Relaxed structures from a DFT study of these cases:
- MoO2Cl2 adsorbed on a full inhibitor layer of bis(dimethylamino)dimethylsilane (bound by SiMe2(NMe2)2 → SiC6H17N2* + ½ H2; 1.2 per nm²) on bare Pt(111)
- the reaction MoO2Cl2 → MoO2Cl* + Cl* at a full inhibitor layer of bis(dimethylamino)dimethylsilane (bound by SiMe2(NMe2)2 → SiC6H17N2* + ½ H2; 1.2 per nm²) on bare Pt(111)
- MoO2Cl2 adsorbed on a full inhibitor layer of bis(dimethylamino)dimethylsilane (bound by SiMe2(NMe2)2 → SiC6H17N2* + ½ H2; 1.2 per nm²), less one molecule per cell, on bare Pt(111)
- the reaction MoO2Cl2 → MoO2Cl* + Cl* at a full inhibitor layer of bis(dimethylamino)dimethylsilane (bound by SiMe2(NMe2)2 → SiC6H17N2* + ½ H2; 1.2 per nm²), less one molecule per cell, on bare Pt(111)

They can include metastable forms and reference structures, such as a clean host or a free molecule. Learned potentials proposed many of the starting structures, and made any amorphous part.

A slab (C6Cl2H17MoN2O2Pt100Si), relaxed in r2SCAN+rVV10 with the first 50 atoms held:
131
Lattice="13.878 0 0 -6.939 12.0187 0 0 0 25" pbc="T T F"
Pt 0 1.602 6
Pt 2.776 1.602 6
Pt 5.551 1.602 6
Pt 8.327 1.602 6
Pt 11.102 1.602 6
Pt -1.388 4.006 6
Pt 1.388 4.006 6
Pt 4.163 4.006 6
Pt 6.939 4.006 6
Pt 9.715 4.006 6
Pt -2.776 6.41 6
Pt 0 6.41 6
Pt 2.776 6.41 6
Pt 5.551 6.41 6
Pt 8.327 6.41 6
Pt -4.163 8.814 6
Pt -1.388 8.814 6
Pt 1.388 8.814 6
Pt 4.163 8.814 6
Pt 6.939 8.814 6
Pt -5.551 11.217 6
Pt -2.776 11.217 6
Pt 0 11.217 6
Pt 2.776 11.217 6
Pt 5.551 11.217 6
Pt 1.388 0.801 8.266
Pt 4.163 0.801 8.266
Pt 6.939 0.801 8.266
Pt 9.715 0.801 8.266
Pt 12.49 0.801 8.266
Pt 0 3.205 8.266
Pt 2.776 3.205 8.266
Pt 5.551 3.205 8.266
Pt 8.327 3.205 8.266
Pt 11.102 3.205 8.266
Pt -1.388 5.609 8.266
Pt 1.388 5.609 8.266
Pt 4.163 5.609 8.266
Pt 6.939 5.609 8.266
Pt 9.715 5.609 8.266
Pt -2.776 8.012 8.266
Pt 0 8.012 8.266
Pt 2.776 8.012 8.266
Pt 5.551 8.012 8.266
Pt 8.327 8.012 8.266
Pt -4.163 10.416 8.266
Pt -1.388 10.416 8.266
Pt 1.388 10.416 8.266
Pt 4.163 10.416 8.266
Pt 6.939 10.416 8.266
Pt 0.011 0.032 10.521
Pt -1.376 2.408 10.52
Pt 4.183 2.386 10.487
Pt 6.969 2.376 10.544
Pt 9.697 2.381 10.529
Pt -2.734 4.785 10.521
Pt 2.767 4.782 10.508
Pt 5.557 4.798 10.482
Pt 8.343 4.803 10.491
Pt -4.145 7.195 10.493
Pt -1.364 7.201 10.519
Pt 1.378 7.195 10.519
Pt 4.163 7.193 10.478
Pt 6.95 7.202 10.502
Pt -2.774 9.608 10.493
Pt 0.014 9.638 10.527
Pt 2.79 9.631 10.529
Pt 5.572 9.602 10.485
Pt 8.327 9.608 10.496
Pt -4.153 12.009 10.493
Pt -1.353 11.999 10.535
Pt 4.155 11.999 10.537
Pt 1.391 2.405 10.55
Pt 0.022 4.795 10.575
Pt 1.408 12.011 10.653
Pt 11.12 1.591 12.731
Pt 1.409 8.785 12.738
Pt 0.025 1.487 12.841
Pt 2.817 1.554 12.775
Pt 5.531 1.587 12.77
Pt 4.214 3.99 12.769
Pt 6.944 4.024 12.757
Pt 9.716 4.035 12.758
Pt -2.812 6.42 12.779
Pt 2.838 6.404 12.764
Pt 5.582 6.39 12.786
Pt 8.329 6.404 12.795
Pt -4.164 8.792 12.785
Pt -1.411 8.808 12.758
Pt 4.214 8.76 12.755
Pt 6.965 8.773 12.803
Pt -5.519 11.149 12.788
Pt 5.59 11.133 12.753
Pt -2.786 11.191 12.784
Pt -1.429 4.02 12.892
Pt 1.469 4.005 12.876
Pt 0.007 6.433 12.861
Pt 8.324 1.61 12.967
Pt -0.036 11.178 12.966
Pt 2.805 11.184 12.962
O -0.303 1.748 14.937
C -0.101 11.119 15.026
N 8.298 1.694 15.146
Mo -0.417 3.503 15.083
N 2.876 11.101 15.135
H 6.965 3.328 15.249
Cl -0.196 6.316 15.195
H 3.626 9.127 15.233
H 11.319 0.594 15.261
H 6.161 1.753 15.287
H 10.356 2.235 15.286
H 1.86 9.218 15.287
H 9.224 3.575 15.392
H -0.145 10.074 15.351
H 4.968 10.96 15.355
H -1.029 11.588 15.365
Cl 1.878 3.821 15.496
C 7.031 2.309 15.642
C 2.779 9.694 15.631
C 9.396 2.537 15.691
C 4.162 11.63 15.666
Si 1.38 11.976 15.689
O -1.521 3.78 16.333
H 7.039 2.349 16.736
H 2.825 9.683 16.725
H 9.414 2.481 16.784
H 4.133 11.668 16.76
C 1.424 11.989 17.558
H 7.495 0.503 17.95
H 1.357 10.966 17.935
H 9.256 0.426 17.988

A slab (C6Cl2H17MoN2O2Pt100Si), relaxed in r2SCAN+rVV10 with the first 50 atoms held:
131
Lattice="13.878 0 0 -6.939 12.0187 0 0 0 25" pbc="T T F"
Pt 0 1.602 6
Pt 2.776 1.602 6
Pt 5.551 1.602 6
Pt 8.327 1.602 6
Pt 11.102 1.602 6
Pt -1.388 4.006 6
Pt 1.388 4.006 6
Pt 4.163 4.006 6
Pt 6.939 4.006 6
Pt 9.715 4.006 6
Pt -2.776 6.41 6
Pt 0 6.41 6
Pt 2.776 6.41 6
Pt 5.551 6.41 6
Pt 8.327 6.41 6
Pt -4.163 8.814 6
Pt -1.388 8.814 6
Pt 1.388 8.814 6
Pt 4.163 8.814 6
Pt 6.939 8.814 6
Pt -5.551 11.217 6
Pt -2.776 11.217 6
Pt 0 11.217 6
Pt 2.776 11.217 6
Pt 5.551 11.217 6
Pt 1.388 0.801 8.266
Pt 4.163 0.801 8.266
Pt 6.939 0.801 8.266
Pt 9.715 0.801 8.266
Pt 12.49 0.801 8.266
Pt 0 3.205 8.266
Pt 2.776 3.205 8.266
Pt 5.551 3.205 8.266
Pt 8.327 3.205 8.266
Pt 11.102 3.205 8.266
Pt -1.388 5.609 8.266
Pt 1.388 5.609 8.266
Pt 4.163 5.609 8.266
Pt 6.939 5.609 8.266
Pt 9.715 5.609 8.266
Pt -2.776 8.012 8.266
Pt 0 8.012 8.266
Pt 2.776 8.012 8.266
Pt 5.551 8.012 8.266
Pt 8.327 8.012 8.266
Pt -4.163 10.416 8.266
Pt -1.388 10.416 8.266
Pt 1.388 10.416 8.266
Pt 4.163 10.416 8.266
Pt 6.939 10.416 8.266
Pt -1.382 2.392 10.488
Pt 1.398 2.403 10.498
Pt 4.184 2.386 10.485
Pt 6.974 2.37 10.533
Pt 9.701 2.371 10.543
Pt -2.759 4.794 10.491
Pt 0.009 4.8 10.503
Pt 2.779 4.796 10.5
Pt 5.564 4.788 10.481
Pt 8.343 4.798 10.488
Pt -4.137 7.21 10.5
Pt -1.365 7.215 10.496
Pt 1.398 7.214 10.49
Pt 4.165 7.198 10.484
Pt 6.954 7.214 10.522
Pt -2.761 9.63 10.549
Pt 0.021 9.641 10.531
Pt 2.782 9.646 10.532
Pt 5.577 9.6 10.518
Pt -6.91 12.013 10.505
Pt -4.151 12.004 10.507
Pt 4.16 11.999 10.532
Pt 8.329 9.588 10.565
Pt -1.364 11.987 10.567
Pt 8.344 0 10.651
Pt 5.548 1.623 12.749
Pt 5.557 6.365 12.749
Pt 4.178 8.764 12.732
Pt 0.022 1.612 12.791
Pt 2.77 1.637 12.754
Pt 11.166 1.627 12.767
Pt -1.352 4 12.794
Pt 1.405 4.003 12.796
Pt 4.176 4.003 12.777
Pt 6.955 4.019 12.756
Pt 9.765 4.013 12.757
Pt -2.722 6.376 12.787
Pt 0.036 6.369 12.794
Pt 2.793 6.379 12.783
Pt 8.376 6.364 12.765
Pt -4.074 8.738 12.811
Pt 1.404 8.749 12.76
Pt -1.334 8.755 12.781
Pt -5.542 11.225 12.828
Pt 5.598 11.228 12.753
Pt 6.982 8.78 12.916
Pt -2.771 11.232 12.867
Pt 8.354 1.608 12.975
Pt 0.015 11.168 12.967
Pt 2.846 11.193 12.968
C 0.014 11.071 15.025
N 8.31 1.692 15.147
Mo -5.542 10.045 15.126
N 2.966 11.143 15.143
Cl -3.36 11.659 15.138
H 6.901 3.264 15.247
H 3.774 9.194 15.239
H 11.363 0.68 15.258
H 6.171 1.651 15.284
H 10.343 2.317 15.306
Cl 6.519 8.471 15.322
H 2.007 9.236 15.303
H 0.013 10.02 15.33
H 9.15 3.611 15.374
H 5.063 11.062 15.382
H -0.926 11.489 15.389
C 7.012 2.249 15.638
C 2.914 9.735 15.641
C 9.364 2.587 15.693
O -4.359 8.976 15.719
C 4.235 11.712 15.674
Si 1.453 11.976 15.698
O -6.155 11.109 16.299
H 7.015 2.286 16.732
H 2.973 9.725 16.734
H 9.361 2.547 16.788
H 4.199 11.755 16.768
C 1.49 12.004 17.565
H 7.499 0.411 17.947
H 9.257 0.547 17.999
H 1.542 10.984 17.951

A slab (C6Cl2H17MoN2O2Pt100Si), relaxed in r2SCAN+rVV10 with the first 50 atoms held:
131
Lattice="13.878 0 0 -6.939 12.0187 0 0 0 25" pbc="T T F"
Pt 0 1.602 6
Pt 2.776 1.602 6
Pt 5.551 1.602 6
Pt 8.327 1.602 6
Pt 11.102 1.602 6
Pt -1.388 4.006 6
Pt 1.388 4.006 6
Pt 4.163 4.006 6
Pt 6.939 4.006 6
Pt 9.715 4.006 6
Pt -2.776 6.41 6
Pt 0 6.41 6
Pt 2.776 6.41 6
Pt 5.551 6.41 6
Pt 8.327 6.41 6
Pt -4.163 8.814 6
Pt -1.388 8.814 6
Pt 1.388 8.814 6
Pt 4.163 8.814 6
Pt 6.939 8.814 6
Pt -5.551 11.217 6
Pt -2.776 11.217 6
Pt 0 11.217 6
Pt 2.776 11.217 6
Pt 5.551 11.217 6
Pt 1.388 0.801 8.266
Pt 4.163 0.801 8.266
Pt 6.939 0.801 8.266
Pt 9.715 0.801 8.266
Pt 12.49 0.801 8.266
Pt 0 3.205 8.266
Pt 2.776 3.205 8.266
Pt 5.551 3.205 8.266
Pt 8.327 3.205 8.266
Pt 11.102 3.205 8.266
Pt -1.388 5.609 8.266
Pt 1.388 5.609 8.266
Pt 4.163 5.609 8.266
Pt 6.939 5.609 8.266
Pt 9.715 5.609 8.266
Pt -2.776 8.012 8.266
Pt 0 8.012 8.266
Pt 2.776 8.012 8.266
Pt 5.551 8.012 8.266
Pt 8.327 8.012 8.266
Pt -4.163 10.416 8.266
Pt -1.388 10.416 8.266
Pt 1.388 10.416 8.266
Pt 4.163 10.416 8.266
Pt 6.939 10.416 8.266
Pt 13.871 0.002 10.491
Pt 1.383 2.404 10.499
Pt 4.167 2.388 10.49
Pt 6.961 2.371 10.539
Pt 9.69 2.382 10.539
Pt 12.484 2.403 10.487
Pt -2.768 4.808 10.515
Pt 2.768 4.798 10.5
Pt 5.539 4.795 10.489
Pt 8.325 4.807 10.522
Pt -1.392 7.194 10.537
Pt 1.376 7.21 10.499
Pt 4.159 7.209 10.48
Pt 6.961 7.19 10.541
Pt 9.716 7.199 10.539
Pt -2.78 9.611 10.493
Pt -0.001 9.633 10.516
Pt 2.773 9.64 10.529
Pt 5.556 9.606 10.491
Pt 8.325 9.609 10.504
Pt -4.164 12.016 10.493
Pt -1.362 12 10.534
Pt 4.136 12.003 10.545
Pt 0.006 4.826 10.556
Pt 1.396 12.013 10.656
Pt 6.886 3.993 12.749
Pt -1.402 8.815 12.744
Pt 1.393 8.785 12.727
Pt 0.009 1.581 12.792
Pt 2.753 1.583 12.792
Pt 5.482 1.593 12.765
Pt 11.144 1.601 12.77
Pt -1.373 3.956 12.794
Pt 1.396 3.958 12.797
Pt 4.136 3.982 12.789
Pt 9.731 3.994 12.758
Pt -2.72 6.387 12.847
Pt 2.789 6.382 12.765
Pt 5.495 6.389 12.781
Pt -4.182 8.826 12.789
Pt 4.178 8.782 12.759
Pt 6.914 8.834 12.79
Pt -5.557 11.211 12.787
Pt -2.819 11.215 12.777
Pt 5.583 11.206 12.766
Pt 0.029 6.375 12.894
Pt 8.223 6.413 12.871
Pt 8.301 1.608 12.976
Pt -0.059 11.187 12.954
Pt 2.792 11.204 12.973
O 8.395 6.326 15.013
C -0.132 11.069 15.011
N 8.231 1.666 15.149
Mo -3.737 6.563 15.066
N 2.844 11.102 15.144
H 6.862 3.273 15.247
Cl 0.124 6.73 15.18
H 3.627 9.139 15.229
H 11.245 0.628 15.305
H 6.091 1.679 15.27
H 10.269 2.296 15.289
H 1.859 9.197 15.283
H -0.155 10.015 15.311
H 9.069 3.571 15.444
H 4.935 11.004 15.383
H -1.072 11.51 15.358
C 6.945 2.253 15.633
C 2.769 9.689 15.627
C 9.297 2.539 15.71
C 4.111 11.652 15.696
Si 1.329 11.947 15.691
O 10.779 5.309 15.992
Cl -3.294 8.541 16.096
H 6.943 2.289 16.728
H 2.813 9.67 16.721
H 9.321 2.459 16.802
H 4.067 11.67 16.79
C 1.355 11.955 17.559
H 7.397 0.427 17.942
H 1.326 10.928 17.93
H 9.159 0.429 18.005

A slab (C6Cl2H17MoN2O2Pt100Si), relaxed in r2SCAN+rVV10 with the first 50 atoms held:
131
Lattice="13.878 0 0 -6.939 12.0187 0 0 0 25" pbc="T T F"
Pt 0 1.602 6
Pt 2.776 1.602 6
Pt 5.551 1.602 6
Pt 8.327 1.602 6
Pt 11.102 1.602 6
Pt -1.388 4.006 6
Pt 1.388 4.006 6
Pt 4.163 4.006 6
Pt 6.939 4.006 6
Pt 9.715 4.006 6
Pt -2.776 6.41 6
Pt 0 6.41 6
Pt 2.776 6.41 6
Pt 5.551 6.41 6
Pt 8.327 6.41 6
Pt -4.163 8.814 6
Pt -1.388 8.814 6
Pt 1.388 8.814 6
Pt 4.163 8.814 6
Pt 6.939 8.814 6
Pt -5.551 11.217 6
Pt -2.776 11.217 6
Pt 0 11.217 6
Pt 2.776 11.217 6
Pt 5.551 11.217 6
Pt 1.388 0.801 8.266
Pt 4.163 0.801 8.266
Pt 6.939 0.801 8.266
Pt 9.715 0.801 8.266
Pt 12.49 0.801 8.266
Pt 0 3.205 8.266
Pt 2.776 3.205 8.266
Pt 5.551 3.205 8.266
Pt 8.327 3.205 8.266
Pt 11.102 3.205 8.266
Pt -1.388 5.609 8.266
Pt 1.388 5.609 8.266
Pt 4.163 5.609 8.266
Pt 6.939 5.609 8.266
Pt 9.715 5.609 8.266
Pt -2.776 8.012 8.266
Pt 0 8.012 8.266
Pt 2.776 8.012 8.266
Pt 5.551 8.012 8.266
Pt 8.327 8.012 8.266
Pt -4.163 10.416 8.266
Pt -1.388 10.416 8.266
Pt 1.388 10.416 8.266
Pt 4.163 10.416 8.266
Pt 6.939 10.416 8.266
Pt 0.004 0 10.492
Pt 1.381 2.407 10.501
Pt 4.169 2.389 10.49
Pt 6.967 2.385 10.543
Pt 9.698 2.382 10.533
Pt 12.491 2.392 10.483
Pt -2.766 4.793 10.485
Pt 2.77 4.792 10.502
Pt 5.546 4.795 10.491
Pt 8.328 4.824 10.509
Pt -1.378 7.207 10.506
Pt 1.391 7.218 10.492
Pt 4.164 7.202 10.486
Pt 6.94 7.21 10.52
Pt 9.705 7.219 10.537
Pt -5.528 9.609 10.534
Pt 0 9.645 10.533
Pt 2.78 9.64 10.527
Pt 5.571 9.606 10.492
Pt -4.155 12.009 10.49
Pt -1.362 12.006 10.53
Pt 4.143 11.993 10.541
Pt 0.01 4.836 10.556
Pt -2.757 9.583 10.563
Pt 8.34 0.003 10.653
Pt 9.718 4.004 12.748
Pt -2.804 6.362 12.749
Pt 1.444 8.802 12.705
Pt 0.009 1.584 12.797
Pt 2.759 1.594 12.786
Pt 5.5 1.611 12.766
Pt 11.15 1.592 12.76
Pt -1.398 3.943 12.787
Pt 1.409 3.948 12.811
Pt 4.154 3.991 12.789
Pt 6.912 4.014 12.762
Pt 0 6.287 12.818
Pt 2.79 6.372 12.766
Pt 5.529 6.389 12.785
Pt -1.459 8.808 12.797
Pt 4.196 8.773 12.763
Pt 6.908 8.811 12.811
Pt -5.561 11.227 12.789
Pt -2.822 11.246 12.777
Pt 5.593 11.198 12.768
Pt 8.283 6.37 12.865
Pt -4.217 8.806 12.921
Pt -0.047 11.214 12.949
Pt 8.326 1.621 12.969
Pt 2.81 11.211 12.977
Cl -0.458 7.644 14.754
C -0.114 11.209 15.009
N 8.333 1.749 15.141
N 2.868 11.133 15.15
H 10.402 2.261 15.244
H 7.039 3.417 15.249
Mo 8.645 7.273 15.159
H 3.576 9.142 15.241
H 11.34 0.592 15.283
H 6.2 1.858 15.307
H 1.811 9.276 15.317
H -1.029 11.715 15.335
H 9.289 3.622 15.386
H -0.194 10.176 15.356
H 4.95 10.942 15.408
C 7.085 2.398 15.646
Cl -3.973 9.176 15.632
C 2.745 9.728 15.645
Si 8.317 0.016 15.687
C 9.453 2.578 15.667
C 4.157 11.637 15.696
O 7.117 7.528 15.843
O 9.398 5.99 15.977
H 7.11 2.448 16.739
H 2.806 9.717 16.738
H 9.481 2.518 16.76
H 4.107 11.684 16.79
C 8.338 0.028 17.556
H 7.443 0.528 17.932
H 1.364 11.023 17.934
H 9.205 0.519 18.001

A slab (C6H17N2Pt100Si), relaxed in r2SCAN+rVV10 with the first 50 atoms held:
126
Lattice="13.878 0 0 -6.939 12.0187 0 0 0 25" pbc="T T F"
Pt 0 1.602 6
Pt 2.776 1.602 6
Pt 5.551 1.602 6
Pt 8.327 1.602 6
Pt 11.102 1.602 6
Pt -1.388 4.006 6
Pt 1.388 4.006 6
Pt 4.163 4.006 6
Pt 6.939 4.006 6
Pt 9.715 4.006 6
Pt -2.776 6.41 6
Pt 0 6.41 6
Pt 2.776 6.41 6
Pt 5.551 6.41 6
Pt 8.327 6.41 6
Pt -4.163 8.814 6
Pt -1.388 8.814 6
Pt 1.388 8.814 6
Pt 4.163 8.814 6
Pt 6.939 8.814 6
Pt -5.551 11.217 6
Pt -2.776 11.217 6
Pt 0 11.217 6
Pt 2.776 11.217 6
Pt 5.551 11.217 6
Pt 1.388 0.801 8.266
Pt 4.163 0.801 8.266
Pt 6.939 0.801 8.266
Pt 9.715 0.801 8.266
Pt 12.49 0.801 8.266
Pt 0 3.205 8.266
Pt 2.776 3.205 8.266
Pt 5.551 3.205 8.266
Pt 8.327 3.205 8.266
Pt 11.102 3.205 8.266
Pt -1.388 5.609 8.266
Pt 1.388 5.609 8.266
Pt 4.163 5.609 8.266
Pt 6.939 5.609 8.266
Pt 9.715 5.609 8.266
Pt -2.776 8.012 8.266
Pt 0 8.012 8.266
Pt 2.776 8.012 8.266
Pt 5.551 8.012 8.266
Pt 8.327 8.012 8.266
Pt -4.163 10.416 8.266
Pt -1.388 10.416 8.266
Pt 1.388 10.416 8.266
Pt 4.163 10.416 8.266
Pt 6.939 10.416 8.266
Pt 0.007 0.009 10.494
Pt 2.792 0.005 10.499
Pt 1.396 2.409 10.507
Pt 4.177 2.4 10.494
Pt 6.964 2.383 10.546
Pt 9.694 2.382 10.548
Pt 12.49 2.401 10.492
Pt -2.761 4.802 10.496
Pt 0.01 4.807 10.509
Pt 2.773 4.805 10.506
Pt 5.549 4.802 10.493
Pt 8.333 4.806 10.499
Pt -4.151 7.209 10.507
Pt -1.373 7.216 10.501
Pt 1.393 7.22 10.493
Pt 4.16 7.207 10.495
Pt 6.944 7.207 10.505
Pt -5.542 9.616 10.505
Pt -2.765 9.618 10.507
Pt 0.012 9.644 10.535
Pt 2.778 9.641 10.545
Pt 5.561 9.612 10.499
Pt -1.354 12.008 10.541
Pt 4.142 12.006 10.547
Pt 8.338 0 10.656
Pt 0.023 1.61 12.787
Pt 2.772 1.61 12.789
Pt 5.51 1.614 12.764
Pt 11.161 1.629 12.766
Pt -1.367 4.014 12.792
Pt 1.398 4.007 12.799
Pt 4.163 4.014 12.787
Pt 6.934 4.042 12.76
Pt 9.743 4.045 12.759
Pt -2.762 6.412 12.786
Pt 0.008 6.394 12.792
Pt 2.785 6.4 12.786
Pt 5.562 6.409 12.783
Pt 8.34 6.42 12.79
Pt -4.153 8.811 12.788
Pt -1.391 8.787 12.78
Pt 1.38 8.768 12.759
Pt 4.201 8.782 12.759
Pt 6.963 8.807 12.788
Pt -5.533 11.218 12.779
Pt -2.796 11.218 12.784
Pt 5.608 11.211 12.758
Pt 8.337 1.629 12.965
Pt -0.042 11.189 12.969
Pt 2.813 11.201 12.967
C -0.107 11.147 15.029
N 8.3 1.718 15.145
N 2.871 11.12 15.146
H 6.961 3.348 15.236
H 3.615 9.146 15.242
H 11.317 0.604 15.284
H 6.164 1.772 15.278
H 10.356 2.265 15.277
H 1.851 9.243 15.272
H 9.215 3.599 15.374
H -0.157 10.105 15.359
H 4.958 10.966 15.378
H -1.033 11.624 15.364
C 7.03 2.332 15.635
C 2.766 9.713 15.635
C 9.394 2.566 15.685
C 4.154 11.64 15.689
Si 1.376 12.001 15.686
H 7.035 2.375 16.729
H 2.798 9.696 16.73
H 9.405 2.517 16.779
H 4.116 11.672 16.783
C 8.354 0.007 17.558
H 7.46 0.502 17.941
H 1.392 11.004 17.942
H 9.223 0.505 17.991
